Relaxed point defects in AgAsNa2 (Cmcm)

Each is one defect in a periodic cell, named by the atoms that it adds and removes. Nearby atoms may have rearranged, and its site needn't be the most stable one. Unless it was free, the lattice is the bulk crystal's, which may come from another functional.

One Ag vacancy (Ag15As16Na32, net moment 1 μB), relaxed in r2SCAN+rVV10:
63
Lattice="8.7122 -7.3575 0 -8.7122 -7.3575 0 0 22.0725 -11.1205" pbc="T T T"
As 0 9.454 -9.78
Na -2.793 8.417 -9.747
Na 2.793 8.417 -9.747
Na -7.177 12.109 -9.748
Na -1.539 12.096 -9.739
Na 1.539 12.096 -9.739
Na 7.177 12.109 -9.748
As -4.357 13.157 -9.731
As 4.357 13.157 -9.731
Na -2.826 15.779 -9.726
Na 2.826 15.779 -9.726
As 0 16.817 -9.71
Ag 0 7.36 -8.452
Ag -4.362 11.035 -8.341
Ag 4.362 11.035 -8.341
Ag 0 14.699 -8.317
As 0 5.253 -7.005
Na -2.814 6.296 -6.968
Na 2.814 6.296 -6.968
Na -1.544 9.966 -6.964
Na 1.544 9.966 -6.964
Na -1.536 2.609 -6.944
Na 1.536 2.609 -6.944
Na -5.892 6.285 -6.948
Na 5.892 6.285 -6.948
As -4.361 8.915 -6.948
As 4.361 8.915 -6.948
As 0 12.587 -6.92
Ag -4.348 3.679 -5.56
Ag 4.348 3.679 -5.56
Ag 0 7.357 -5.603
Ag 0 0 -5.517
As 0 -5.229 -4.201
Na -1.544 -2.609 -4.156
Na 1.544 -2.609 -4.156
As -4.361 -1.558 -4.172
As 4.361 -1.558 -4.172
Na -5.892 1.072 -4.173
Na -2.814 1.062 -4.153
Na 2.814 1.062 -4.153
Na 5.892 1.072 -4.173
Na -1.536 4.748 -4.177
Na 1.536 4.748 -4.177
As 0 2.104 -4.116
Ag 0 -7.341 -2.803
Ag -4.362 -3.677 -2.779
Ag 4.362 -3.677 -2.779
Ag 0 -0.002 -2.668
As 0 -9.46 -1.411
Na -2.826 -8.422 -1.394
Na 2.826 -8.422 -1.394
As -4.357 -5.8 -1.39
As 4.357 -5.8 -1.39
Na -7.177 -4.752 -1.373
Na 7.177 -4.752 -1.373
Na -1.539 -4.739 -1.381
Na 1.539 -4.739 -1.381
Na -2.793 -1.059 -1.374
Na 2.793 -1.059 -1.374
As 0 -2.096 -1.34
Ag 0 -7.357 0
Ag -4.356 -3.679 0
Ag 4.356 -3.679 0
